Relaxed point defects in BaScAgTe3 (Pnma)

Each is one defect in a periodic cell, named by the atoms that it adds and removes. Nearby atoms may have rearranged, and its site needn't be the most stable one. Unless it was free, the lattice is the bulk crystal's, which may come from another functional.

One Te vacancy (Ag12Ba12Sc12Te35, charge +2), loosely relaxed in r2SCAN+rVV10:
71
Lattice="0 0 -11.3143 0 -13.1888 0 -14.8372 0 0" pbc="T T T"
Ba -4.066 -12.093 -10.781
Ba -4.024 -7.721 -10.755
Ba -4.023 -3.273 -10.752
Te -1.279 -9.981 -10.62
Te -1.394 -5.496 -10.553
Te -1.28 -1.009 -10.619
Ag -7.288 -5.497 -10.358
Ag -7.266 -9.887 -10.325
Ag -7.267 -1.107 -10.325
Te -9.01 -12.09 -9.784
Te -9.01 -7.694 -9.775
Te -9.012 -3.301 -9.775
Sc -14.577 -7.683 -9.438
Sc -14.574 -3.308 -9.441
Sc -14.7 -12.09 -9.19
Te -12.745 -9.959 -8.688
Te -12.722 -5.498 -8.671
Te -12.745 -1.03 -8.686
Te -5.308 -5.498 -8.354
Te -5.287 -9.899 -8.311
Te -5.288 -1.094 -8.312
Sc -7.158 -12.092 -7.533
Sc -7.156 -7.697 -7.531
Sc -7.156 -3.299 -7.53
Te -1.592 -7.744 -7.216
Te -1.588 -3.251 -7.218
Te -1.658 -12.092 -7.115
Ag -14.73 -5.498 -6.68
Ag -14.689 -9.916 -6.612
Ag -14.688 -1.077 -6.61
Te -8.819 -9.896 -6.436
Te -8.819 -5.497 -6.432
Te -8.82 -1.095 -6.436
Ba -11.439 -12.092 -6.153
Ba -11.452 -7.701 -6.225
Ba -11.451 -3.287 -6.226
Ba -3.427 -5.498 -5.286
Ba -3.427 -9.893 -5.078
Ba -3.425 -1.101 -5.076
Te -6.022 -7.696 -4.859
Te -6.024 -3.296 -4.857
Te -6.033 -12.092 -4.85
Ag -0.067 -12.087 -4.667
Ag -0.149 -7.679 -4.708
Ag -0.151 -3.311 -4.706
Te -13.237 -5.494 -4.172
Te -13.247 -9.885 -4.052
Te -13.249 -1.106 -4.054
Sc -7.682 -9.885 -3.76
Sc -7.661 -5.496 -3.755
Sc -7.685 -1.104 -3.759
Te -9.536 -7.689 -2.986
Te -9.535 -3.3 -2.991
Te -9.572 -12.091 -2.937
Te -2.181 -7.586 -2.717
Te -2.182 -3.408 -2.715
Te -1.982 -12.091 -2.625
Sc -0.403 -9.639 -2.021
Sc -0.403 -1.352 -2.021
Sc -0.196 -5.498 -1.903
Te -5.814 -9.887 -1.528
Te -5.799 -5.495 -1.51
Te -5.816 -1.105 -1.526
Ag -7.533 -12.089 -0.965
Ag -7.54 -7.689 -0.978
Ag -7.541 -3.303 -0.978
Te -13.414 -7.715 -0.796
Te -13.414 -3.278 -0.8
Ba -10.751 -9.876 -0.516
Ba -10.765 -5.495 -0.54
Ba -10.751 -1.113 -0.51

One Ba vacancy (Ag12Ba11Sc12Te36, charge -2), relaxed in r2SCAN+rVV10:
71
Lattice="0 0 -11.3143 0 -13.1888 0 -14.8372 0 0" pbc="T T T"
Ba -4.046 -12.093 -10.753
Ba -4.044 -7.691 -10.749
Ba -4.044 -3.3 -10.749
Te -1.417 -9.894 -10.559
Te -1.419 -1.096 -10.561
Te -1.403 -5.496 -10.539
Ag -7.275 -9.902 -10.351
Ag -7.276 -1.093 -10.351
Ag -7.298 -5.499 -10.338
Te -9.005 -12.092 -9.802
Te -9.025 -7.707 -9.789
Te -9.024 -3.291 -9.792
Sc -14.558 -12.09 -9.402
Sc -14.568 -7.73 -9.429
Sc -14.571 -3.255 -9.432
Te -12.737 -9.903 -8.657
Te -12.736 -1.088 -8.658
Te -12.733 -5.491 -8.621
Te -5.31 -9.89 -8.312
Te -5.342 -5.5 -8.304
Te -5.31 -1.102 -8.313
Sc -7.219 -12.091 -7.521
Sc -7.214 -7.745 -7.498
Sc -7.214 -3.251 -7.498
Te -1.634 -12.094 -7.201
Te -1.612 -7.696 -7.188
Te -1.612 -3.301 -7.189
Ag -14.697 -1.083 -6.653
Ag -14.697 -9.917 -6.646
Ag -14.722 -5.498 -6.611
Te -8.867 -9.951 -6.434
Te -8.869 -5.497 -6.428
Te -8.865 -1.041 -6.434
Ba -11.484 -7.812 -6.198
Ba -11.483 -3.173 -6.199
Ba -3.346 -9.886 -5.113
Ba -3.359 -5.501 -5.131
Ba -3.346 -1.108 -5.115
Te -5.978 -12.092 -4.878
Te -5.998 -7.689 -4.868
Te -5.997 -3.306 -4.867
Ag -0.157 -12.085 -4.694
Ag -0.112 -7.728 -4.672
Ag -0.112 -3.257 -4.666
Te -13.221 -5.493 -4.154
Te -13.251 -9.941 -4.146
Te -13.253 -1.046 -4.147
Sc -7.671 -9.914 -3.794
Sc -7.666 -5.496 -3.778
Sc -7.67 -1.079 -3.794
Te -9.499 -12.093 -2.998
Te -9.52 -7.696 -2.981
Te -9.519 -3.297 -2.982
Te -2.134 -12.092 -2.656
Te -2.119 -7.684 -2.669
Te -2.12 -3.314 -2.668
Sc -0.236 -9.891 -1.936
Sc -0.237 -5.497 -1.899
Sc -0.237 -1.102 -1.937
Te -5.792 -9.885 -1.533
Te -5.81 -5.494 -1.523
Te -5.791 -1.105 -1.535
Ag -7.549 -12.09 -0.989
Ag -7.537 -7.698 -0.966
Ag -7.535 -3.29 -0.968
Te -13.444 -12.091 -0.784
Te -13.423 -7.685 -0.792
Te -13.423 -3.306 -0.799
Ba -10.802 -9.909 -0.547
Ba -10.792 -5.497 -0.53
Ba -10.802 -1.082 -0.548

One Sc vacancy (Ag12Ba12Sc11Te36, charge -3), loosely relaxed in r2SCAN+rVV10:
71
Lattice="0 0 -11.3143 0 -13.1888 0 -14.8372 0 0" pbc="T T T"
Ba -4.013 -7.684 -10.775
Ba -4.02 -3.315 -10.773
Ba -3.87 -12.092 -10.681
Te -1.413 -9.827 -10.527
Te -1.399 -5.497 -10.544
Te -1.411 -1.17 -10.537
Ag -7.291 -9.902 -10.333
Ag -7.289 -5.498 -10.343
Ag -7.289 -1.093 -10.333
Te -9.031 -12.093 -9.767
Te -9.016 -7.695 -9.783
Te -9.014 -3.299 -9.785
Sc -14.576 -7.749 -9.449
Sc -14.576 -3.244 -9.45
Te -12.656 -9.727 -8.652
Te -12.738 -5.494 -8.652
Te -12.664 -1.259 -8.654
Te -5.327 -9.891 -8.311
Te -5.333 -5.497 -8.307
Te -5.328 -1.101 -8.31
Sc -7.188 -12.091 -7.524
Sc -7.187 -7.717 -7.53
Sc -7.188 -3.28 -7.529
Te -1.633 -12.094 -7.175
Te -1.636 -7.68 -7.197
Te -1.635 -3.321 -7.2
Ag -14.715 -9.901 -6.718
Ag -14.72 -1.1 -6.726
Ag -14.72 -5.501 -6.648
Ba -11.632 -12.091 -6.41
Te -8.849 -9.913 -6.398
Te -8.826 -5.496 -6.425
Te -8.846 -1.078 -6.399
Ba -11.497 -7.683 -6.201
Ba -11.496 -3.303 -6.201
Ba -3.304 -9.922 -5.13
Ba -3.352 -5.501 -5.115
Ba -3.303 -1.077 -5.132
Te -5.997 -12.091 -4.866
Te -6.002 -7.71 -4.871
Te -6.003 -3.286 -4.87
Ag -0.172 -12.086 -4.724
Ag -0.127 -7.706 -4.728
Ag -0.128 -3.283 -4.732
Te -13.251 -9.899 -4.165
Te -13.253 -1.089 -4.168
Te -13.25 -5.494 -4.141
Sc -7.659 -5.498 -3.766
Sc -7.653 -9.907 -3.741
Sc -7.652 -1.084 -3.739
Te -9.517 -12.091 -2.979
Te -9.513 -7.699 -2.959
Te -9.51 -3.297 -2.962
Te -2.105 -7.698 -2.698
Te -2.103 -3.304 -2.7
Te -2.126 -12.095 -2.631
Sc -0.28 -5.498 -1.898
Sc -0.221 -9.965 -1.806
Sc -0.223 -1.034 -1.812
Te -5.794 -9.915 -1.5
Te -5.813 -5.497 -1.537
Te -5.791 -1.076 -1.501
Ag -7.554 -12.091 -0.959
Ag -7.526 -7.708 -0.962
Ag -7.524 -3.282 -0.963
Te -13.422 -7.67 -0.818
Te -13.426 -3.322 -0.82
Te -13.446 -12.097 -0.733
Ba -10.874 -9.917 -0.503
Ba -10.812 -5.496 -0.514
Ba -10.874 -1.077 -0.506

One interstitial Te atom (Ag12Ba12Sc12Te37, charge -2), loosely relaxed in r2SCAN+rVV10:
73
Lattice="0 0 -11.3143 0 -13.1888 0 -14.8372 0 0" pbc="T T T"
Ba -4.175 -12.088 -10.797
Ba -4.02 -7.697 -10.8
Ba -4.017 -3.297 -10.804
Te -1.509 -5.497 -10.484
Te -1.448 -9.946 -10.421
Ag -7.004 -9.555 -10.401
Ag -7.289 -5.509 -10.443
Ag -6.99 -1.453 -10.399
Te -1.451 -1.038 -10.421
Te -8.061 -12.102 -10.281
Te -9.044 -7.704 -9.915
Te -9.032 -3.303 -9.915
Te -11.129 -12.072 -9.424
Sc -14.275 -12.085 -9.347
Sc -14.755 -7.636 -9.305
Sc -14.754 -3.345 -9.305
Te -12.812 -5.49 -8.558
Te -12.993 -9.561 -8.366
Te -5.353 -5.495 -8.397
Te -12.972 -1.42 -8.383
Te -5.2 -9.813 -8.277
Te -5.195 -1.175 -8.272
Sc -7.069 -12.086 -7.678
Sc -7.201 -7.702 -7.655
Sc -7.198 -3.288 -7.651
Te -1.601 -12.098 -7.103
Te -1.78 -7.623 -7.051
Te -1.778 -3.371 -7.058
Te -8.859 -9.926 -6.605
Ag -14.776 -5.498 -6.552
Te -8.858 -1.061 -6.611
Te -8.856 -5.494 -6.541
Ag -0.092 -9.82 -6.42
Ag -0.072 -1.178 -6.44
Ba -11.609 -12.084 -6.143
Ba -11.5 -7.664 -6.108
Ba -11.499 -3.314 -6.106
Te -6.016 -12.089 -4.982
Ba -3.392 -9.899 -5
Te -6.064 -7.679 -5.005
Ba -3.442 -5.497 -4.953
Te -6.064 -3.314 -5.001
Ba -3.391 -1.099 -5.002
Ag -0.199 -12.095 -4.592
Ag -0.175 -7.637 -4.586
Ag -0.174 -3.351 -4.595
Te -13.295 -9.861 -4.02
Te -13.249 -5.493 -4.028
Te -13.295 -1.129 -4.021
Sc -7.68 -9.874 -3.939
Sc -7.68 -5.496 -3.867
Sc -7.68 -1.115 -3.937
Te -9.553 -12.095 -3.121
Te -9.529 -7.685 -3.062
Te -9.527 -3.305 -3.059
Te -2.181 -12.091 -2.584
Te -2.131 -7.676 -2.578
Te -2.129 -3.321 -2.581
Sc -0.315 -9.889 -1.766
Sc -0.249 -5.495 -1.782
Sc -0.318 -1.104 -1.766
Te -5.7 -9.775 -1.736
Te -5.7 -1.212 -1.736
Ag -7.227 -12.088 -1.642
Te -5.771 -5.498 -1.643
Ag -7.529 -7.65 -1.111
Ag -7.521 -3.346 -1.114
Te -13.529 -12.095 -0.844
Te -13.476 -7.703 -0.651
Te -13.474 -3.289 -0.653
Ba -10.799 -9.936 -0.638
Ba -10.857 -5.495 -0.609
Ba -10.794 -1.057 -0.614

One interstitial Ag atom (Ag13Ba12Sc12Te36, charge +1), relaxed in r2SCAN+rVV10:
73
Lattice="0 0 -11.3143 0 -13.1888 0 -14.8372 0 0" pbc="T T T"
Ba -4.051 -3.299 -10.775
Ba -4.026 -12.09 -10.738
Ba -4.026 -7.692 -10.736
Te -1.398 -9.892 -10.497
Te -1.424 -5.47 -10.522
Te -1.423 -1.12 -10.523
Ag -7.35 -9.89 -10.35
Ag -7.197 -5.385 -10.381
Ag -7.196 -1.218 -10.379
Te -9.011 -12.218 -9.863
Te -9.018 -7.568 -9.864
Te -9.029 -3.3 -9.821
Sc -14.612 -12.16 -9.435
Sc -14.614 -7.62 -9.436
Sc -14.583 -3.295 -9.401
Ag -10.079 -9.898 -8.732
Te -12.824 -9.888 -8.642
Te -12.717 -5.493 -8.648
Te -12.715 -1.097 -8.65
Te -5.369 -9.892 -8.334
Te -5.313 -5.498 -8.311
Te -5.313 -1.098 -8.31
Sc -7.191 -3.299 -7.556
Sc -7.177 -12.107 -7.533
Sc -7.179 -7.679 -7.536
Te -1.586 -12.089 -7.164
Te -1.588 -7.694 -7.164
Te -1.609 -3.298 -7.175
Ag -14.7 -5.49 -6.631
Ag -14.699 -1.107 -6.632
Ag -14.726 -9.892 -6.543
Te -8.844 -5.507 -6.454
Te -8.842 -1.089 -6.454
Te -8.798 -9.892 -6.309
Ba -11.479 -3.293 -6.2
Ba -11.512 -12.116 -6.139
Ba -11.513 -7.665 -6.14
Ba -3.361 -9.893 -5.114
Ba -3.356 -5.5 -5.1
Ba -3.354 -1.095 -5.099
Te -5.998 -12.084 -4.879
Te -5.999 -7.699 -4.881
Te -6.004 -3.296 -4.896
Ag -0.15 -3.298 -4.677
Ag -0.131 -12.109 -4.645
Ag -0.132 -7.673 -4.645
Te -13.23 -9.89 -4.089
Te -13.241 -5.477 -4.111
Te -13.242 -1.117 -4.111
Sc -7.646 -5.486 -3.796
Sc -7.646 -1.103 -3.796
Sc -7.597 -9.888 -3.669
Te -9.492 -12.108 -3.007
Te -9.491 -7.673 -3.007
Te -9.518 -3.295 -3.038
Te -2.123 -3.297 -2.654
Te -2.123 -12.084 -2.647
Te -2.124 -7.7 -2.649
Sc -0.274 -9.891 -1.857
Sc -0.269 -5.495 -1.882
Sc -0.269 -1.099 -1.882
Te -5.774 -9.89 -1.494
Te -5.789 -5.506 -1.549
Te -5.79 -1.086 -1.548
Ag -7.515 -12.085 -0.988
Ag -7.514 -7.694 -0.989
Ag -7.537 -3.298 -1.048
Te -13.443 -12.1 -0.775
Te -13.443 -7.683 -0.777
Te -13.463 -3.295 -0.769
Ba -10.841 -9.891 -0.748
Ba -10.828 -5.467 -0.617
Ba -10.825 -1.123 -0.614

One interstitial Sc atom (Ag12Ba12Sc13Te36, charge +3), loosely relaxed in r2SCAN+rVV10:
73
Lattice="0 0 -11.3143 0 -13.1888 0 -14.8372 0 0" pbc="T T T"
Ba -4.034 -3.299 -10.799
Ba -3.999 -12.089 -10.737
Ba -3.999 -7.695 -10.735
Ag -7.302 -9.895 -10.462
Te -1.427 -5.472 -10.473
Te -1.427 -1.122 -10.473
Te -1.36 -9.891 -10.431
Ag -7.197 -5.356 -10.411
Ag -7.197 -1.237 -10.413
Te -9.009 -12.179 -9.919
Te -9.007 -7.605 -9.917
Te -9.045 -3.295 -9.857
Sc -14.613 -12.207 -9.425
Sc -14.613 -7.573 -9.423
Sc -14.563 -3.296 -9.367
Sc -9.929 -9.892 -8.753
Te -12.71 -9.888 -8.636
Te -12.692 -5.496 -8.624
Te -12.691 -1.094 -8.625
Te -5.4 -9.892 -8.344
Te -5.317 -5.485 -8.336
Te -5.317 -1.111 -8.338
Sc -7.22 -3.297 -7.582
Sc -7.093 -12.188 -7.501
Sc -7.096 -7.595 -7.5
Te -1.607 -3.298 -7.164
Te -1.533 -12.085 -7.142
Te -1.535 -7.7 -7.142
Ag -14.686 -5.474 -6.613
Ag -14.683 -1.123 -6.614
Ag -14.701 -9.891 -6.515
Te -8.85 -5.511 -6.489
Te -8.851 -1.081 -6.488
Te -8.848 -9.891 -6.297
Ba -11.5 -3.294 -6.161
Ba -11.581 -12.187 -6
Ba -11.579 -7.59 -6
Ba -3.33 -9.893 -5.137
Ba -3.344 -5.505 -5.111
Ba -3.345 -1.093 -5.11
Te -6 -12.067 -4.873
Te -5.998 -7.716 -4.875
Te -5.998 -3.297 -4.94
Ag -0.203 -3.294 -4.659
Ag -0.147 -12.129 -4.595
Ag -0.149 -7.65 -4.593
Te -13.258 -9.889 -4.05
Te -13.286 -5.44 -4.049
Te -13.284 -1.149 -4.049
Sc -7.634 -5.444 -3.822
Sc -7.634 -1.148 -3.823
Sc -7.578 -9.891 -3.646
Te -9.522 -3.298 -3.066
Te -9.46 -12.13 -3.032
Te -9.46 -7.652 -3.031
Te -2.161 -12.082 -2.633
Te -2.161 -7.704 -2.629
Te -2.173 -3.297 -2.647
Sc -0.332 -9.893 -1.816
Sc -0.328 -5.484 -1.848
Sc -0.327 -1.112 -1.848
Te -5.784 -5.499 -1.569
Te -5.783 -1.095 -1.572
Te -5.741 -9.891 -1.506
Ag -7.462 -12.106 -1.067
Ag -7.463 -7.679 -1.067
Ag -7.542 -3.297 -1.089
Ba -10.942 -9.893 -0.979
Te -13.479 -12.113 -0.757
Te -13.482 -7.67 -0.758
Ba -10.88 -5.444 -0.66
Te -13.499 -3.299 -0.745
Ba -10.883 -1.151 -0.665

Te in place of one Ag atom (Ag11Ba12Sc12Te37, charge +1), relaxed in r2SCAN+rVV10:
72
Lattice="0 0 -11.3143 0 -13.1888 0 -14.8372 0 0" pbc="T T T"
Ba -4.061 -7.72 -10.821
Ba -4.109 -3.315 -10.784
Ba -4.078 -12.094 -10.741
Te -1.398 -9.889 -10.615
Te -1.453 -5.503 -10.537
Te -1.483 -1.143 -10.458
Ag -7.296 -9.904 -10.304
Ag -7.282 -5.513 -10.316
Ag -7.299 -1.109 -10.308
Te -9.029 -7.695 -9.756
Te -9.014 -3.316 -9.764
Te -9.029 -12.096 -9.748
Sc -14.654 -12.114 -9.468
Sc -14.625 -7.676 -9.448
Sc -14.629 -3.309 -9.436
Te -12.756 -9.905 -8.684
Te -12.754 -5.453 -8.697
Te -12.801 -1.098 -8.626
Te -5.284 -9.876 -8.313
Te -5.273 -5.518 -8.322
Te -5.3 -1.112 -8.308
Sc -7.131 -12.092 -7.535
Sc -7.129 -7.686 -7.538
Sc -7.128 -3.306 -7.543
Te -1.794 -12.191 -7.314
Te -1.649 -3.359 -7.175
Te -1.611 -7.669 -7.131
Ag -0.133 -9.943 -7.027
Ag -14.679 -5.514 -6.641
Ag -0.003 -1.111 -6.632
Ba -11.292 -12.072 -6.38
Te -8.778 -9.868 -6.436
Ba -11.358 -7.627 -6.432
Te -8.791 -5.468 -6.44
Te -8.792 -1.126 -6.44
Ba -11.432 -3.28 -6.254
Ba -3.391 -9.954 -5.051
Ba -3.41 -5.523 -5.048
Ba -3.401 -1.122 -5.029
Te -6.032 -12.106 -4.851
Te -6.012 -7.714 -4.85
Te -6.013 -3.306 -4.853
Te -14.281 -11.567 -4.794
Ag -14.779 -7.853 -4.771
Ag -0.183 -3.346 -4.721
Te -13.215 -5.471 -4.162
Te -13.362 -1.094 -4.125
Te -12.662 -9.527 -3.807
Sc -7.676 -5.494 -3.764
Sc -7.688 -1.108 -3.75
Sc -7.685 -9.901 -3.748
Te -9.571 -12.101 -2.993
Te -9.538 -7.679 -2.989
Te -9.564 -3.297 -3.001
Te -1.98 -7.757 -2.743
Te -2.125 -3.349 -2.638
Te -2.288 -12.161 -2.486
Sc -0.195 -9.995 -1.968
Sc -0.229 -5.504 -1.861
Sc -0.402 -1.097 -1.77
Te -5.863 -9.905 -1.508
Te -5.848 -5.507 -1.522
Te -5.862 -1.104 -1.506
Ag -7.592 -12.098 -0.97
Ag -7.577 -7.704 -0.959
Ag -7.586 -3.301 -0.975
Te -13.434 -12.144 -0.801
Te -13.44 -3.273 -0.812
Te -13.427 -7.684 -0.749
Ba -10.789 -9.896 -0.504
Ba -10.785 -5.488 -0.536
Ba -10.769 -1.116 -0.498

Ag in place of one Ba atom (Ag13Ba11Sc12Te36, charge -1), loosely relaxed in r2SCAN+rVV10:
72
Lattice="0 0 -11.3143 0 -13.1888 0 -14.8372 0 0" pbc="T T T"
Ba -4.032 -12.09 -10.745
Ba -4.024 -7.68 -10.733
Ba -4.027 -3.31 -10.735
Te -1.399 -9.879 -10.516
Te -1.387 -5.491 -10.495
Te -1.4 -1.111 -10.517
Ag -7.253 -9.855 -10.385
Ag -7.317 -5.497 -10.359
Ag -7.249 -1.146 -10.386
Te -8.935 -12.096 -9.928
Te -9.048 -7.711 -9.82
Te -9.048 -3.286 -9.822
Sc -14.579 -12.09 -9.389
Sc -14.557 -7.704 -9.397
Sc -14.555 -3.278 -9.399
Te -12.697 -9.947 -8.617
Te -12.703 -5.492 -8.595
Te -12.691 -1.04 -8.617
Te -5.333 -9.882 -8.319
Te -5.365 -5.495 -8.321
Te -5.332 -1.109 -8.321
Ag -10.685 -12.064 -7.648
Sc -7.239 -7.721 -7.55
Sc -7.22 -12.092 -7.544
Sc -7.243 -3.266 -7.548
Te -1.639 -12.092 -7.18
Te -1.584 -7.696 -7.159
Te -1.579 -3.297 -7.158
Ag -14.692 -9.922 -6.63
Ag -14.7 -5.499 -6.581
Ag -14.685 -1.069 -6.637
Te -8.893 -9.962 -6.428
Te -8.89 -5.495 -6.441
Te -8.896 -1.027 -6.43
Ba -11.503 -7.791 -6.148
Ba -11.502 -3.197 -6.148
Ba -3.358 -9.889 -5.1
Ba -3.386 -5.498 -5.127
Ba -3.357 -1.105 -5.101
Te -5.992 -12.09 -4.905
Te -6.039 -7.709 -4.904
Te -6.038 -3.283 -4.905
Ag -0.175 -12.087 -4.669
Ag -0.11 -7.733 -4.628
Ag -0.107 -3.251 -4.629
Te -13.259 -9.95 -4.116
Te -13.226 -5.494 -4.105
Te -13.255 -1.031 -4.119
Sc -7.67 -9.928 -3.775
Sc -7.673 -5.495 -3.793
Sc -7.668 -1.064 -3.778
Te -9.518 -12.091 -3.015
Te -9.52 -7.701 -2.996
Te -9.521 -3.291 -2.999
Te -2.147 -12.091 -2.634
Te -2.13 -7.675 -2.648
Te -2.128 -3.318 -2.65
Sc -0.249 -9.894 -1.91
Sc -0.251 -5.496 -1.867
Sc -0.247 -1.097 -1.913
Te -5.764 -9.864 -1.546
Te -5.805 -5.495 -1.539
Te -5.763 -1.124 -1.548
Ag -7.467 -12.088 -1.128
Ag -7.535 -7.685 -0.991
Ag -7.536 -3.304 -0.995
Te -13.448 -12.09 -0.758
Te -13.43 -7.694 -0.759
Te -13.429 -3.298 -0.765
Ba -10.819 -9.904 -0.593
Ba -10.809 -5.498 -0.563
Ba -10.818 -1.087 -0.594

Ag in place of one Sc atom (Ag13Ba12Sc11Te36, charge -2), loosely relaxed in r2SCAN+rVV10:
72
Lattice="0 0 -11.3143 0 -13.1888 0 -14.8372 0 0" pbc="T T T"
Ba -4.047 -7.677 -10.774
Ba -4.056 -3.321 -10.769
Ba -3.902 -12.091 -10.712
Te -1.444 -9.785 -10.561
Te -1.451 -1.214 -10.569
Te -1.415 -5.498 -10.549
Ag -7.295 -9.904 -10.335
Ag -7.294 -5.499 -10.343
Ag -7.29 -1.091 -10.337
Te -9.038 -12.095 -9.774
Te -9.022 -7.7 -9.786
Te -9.017 -3.296 -9.788
Sc -14.587 -7.714 -9.454
Sc -14.589 -3.279 -9.455
Ag -14.492 -12.135 -9.308
Te -12.733 -5.494 -8.656
Te -12.651 -9.723 -8.642
Te -12.644 -1.273 -8.638
Te -5.323 -9.893 -8.317
Te -5.333 -5.499 -8.307
Te -5.323 -1.098 -8.314
Sc -7.185 -12.091 -7.533
Sc -7.186 -7.715 -7.534
Sc -7.186 -3.282 -7.532
Te -1.634 -12.09 -7.162
Te -1.622 -7.685 -7.193
Te -1.621 -3.309 -7.193
Ag -14.7 -9.877 -6.677
Ag -14.701 -1.116 -6.676
Ag -14.712 -5.499 -6.643
Ba -11.58 -12.089 -6.382
Te -8.842 -9.91 -6.408
Te -8.826 -5.496 -6.429
Te -8.84 -1.083 -6.409
Ba -11.482 -7.678 -6.197
Ba -11.481 -3.311 -6.192
Ba -3.327 -9.906 -5.127
Ba -3.358 -5.499 -5.125
Ba -3.329 -1.089 -5.126
Te -6 -12.09 -4.871
Te -6.007 -7.705 -4.873
Te -6.007 -3.289 -4.872
Ag -0.146 -12.089 -4.716
Ag -0.121 -7.706 -4.709
Ag -0.117 -3.284 -4.709
Te -13.227 -9.909 -4.142
Te -13.239 -5.497 -4.14
Te -13.222 -1.081 -4.143
Sc -7.665 -5.496 -3.77
Sc -7.656 -9.903 -3.748
Sc -7.655 -1.086 -3.748
Te -9.524 -12.091 -2.991
Te -9.517 -7.699 -2.971
Te -9.516 -3.293 -2.971
Te -2.11 -12.093 -2.657
Te -2.109 -7.69 -2.697
Te -2.106 -3.308 -2.7
Sc -0.24 -9.91 -1.856
Sc -0.265 -5.497 -1.898
Sc -0.24 -1.082 -1.861
Te -5.802 -9.911 -1.508
Te -5.821 -5.496 -1.541
Te -5.796 -1.079 -1.512
Ag -7.557 -12.092 -0.966
Ag -7.535 -7.708 -0.965
Ag -7.532 -3.28 -0.967
Te -13.423 -7.67 -0.814
Te -13.421 -3.323 -0.818
Te -13.46 -12.09 -0.729
Ba -10.853 -9.913 -0.529
Ba -10.799 -5.497 -0.524
Ba -10.852 -1.078 -0.529

Ba in place of one Ag atom (Ag11Ba13Sc12Te36, charge +1), relaxed in r2SCAN+rVV10:
72
Lattice="0 0 -11.3143 0 -13.1888 0 -14.8372 0 0" pbc="T T T"
Ba -4.08 -7.692 -10.761
Ba -4.08 -3.304 -10.759
Ba -4.099 -12.091 -10.701
Te -1.43 -5.497 -10.579
Te -1.439 -9.878 -10.491
Te -1.441 -1.114 -10.491
Ag -7.304 -9.902 -10.322
Ag -7.286 -5.497 -10.324
Ag -7.301 -1.093 -10.322
Te -9.044 -12.093 -9.776
Te -9.02 -7.7 -9.769
Te -9.019 -3.294 -9.769
Sc -14.561 -12.095 -9.504
Sc -14.629 -7.662 -9.429
Sc -14.629 -3.329 -9.429
Te -12.711 -9.903 -8.714
Te -12.765 -5.494 -8.696
Te -12.711 -1.09 -8.715
Te -5.31 -9.888 -8.307
Te -5.293 -5.498 -8.318
Te -5.309 -1.106 -8.306
Sc -7.17 -12.094 -7.539
Sc -7.146 -7.695 -7.54
Sc -7.145 -3.302 -7.542
Te -1.59 -12.097 -7.27
Te -1.681 -7.666 -7.212
Te -1.678 -3.323 -7.214
Ag -14.708 -9.746 -6.795
Ag -14.68 -1.263 -6.764
Ag -14.739 -5.499 -6.674
Te -8.8 -9.874 -6.428
Te -8.765 -5.497 -6.43
Te -8.8 -1.12 -6.428
Ba -11.339 -12.094 -6.278
Ba -11.389 -7.637 -6.346
Ba -11.388 -3.358 -6.342
Ba -3.458 -9.884 -5.115
Ba -3.412 -5.497 -5.11
Ba -3.451 -1.112 -5.104
Te -6.038 -12.092 -4.863
Te -6.011 -7.693 -4.855
Te -6.012 -3.298 -4.857
Ag -0.176 -7.721 -4.729
Ag -0.194 -3.301 -4.725
Ba -14.755 -12.085 -4.468
Te -13.274 -5.499 -4.204
Te -12.964 -9.548 -4.092
Te -12.989 -1.45 -4.107
Sc -7.674 -9.879 -3.744
Sc -7.655 -5.494 -3.739
Sc -7.673 -1.108 -3.744
Te -9.538 -12.089 -3
Te -9.512 -7.671 -2.984
Te -9.511 -3.315 -2.985
Te -2.127 -7.677 -2.678
Te -2.132 -3.32 -2.669
Te -2.359 -12.09 -2.447
Sc -0.24 -5.497 -1.947
Sc -0.264 -9.69 -1.737
Sc -0.269 -1.299 -1.74
Te -5.834 -9.893 -1.503
Te -5.806 -5.495 -1.508
Te -5.831 -1.098 -1.503
Ag -7.564 -12.091 -0.975
Ag -7.546 -7.691 -0.97
Ag -7.545 -3.298 -0.971
Te -13.49 -12.092 -0.928
Te -13.397 -7.634 -0.758
Te -13.402 -3.355 -0.76
Ba -10.782 -9.893 -0.577
Ba -10.782 -1.098 -0.576
Ba -10.718 -5.493 -0.533
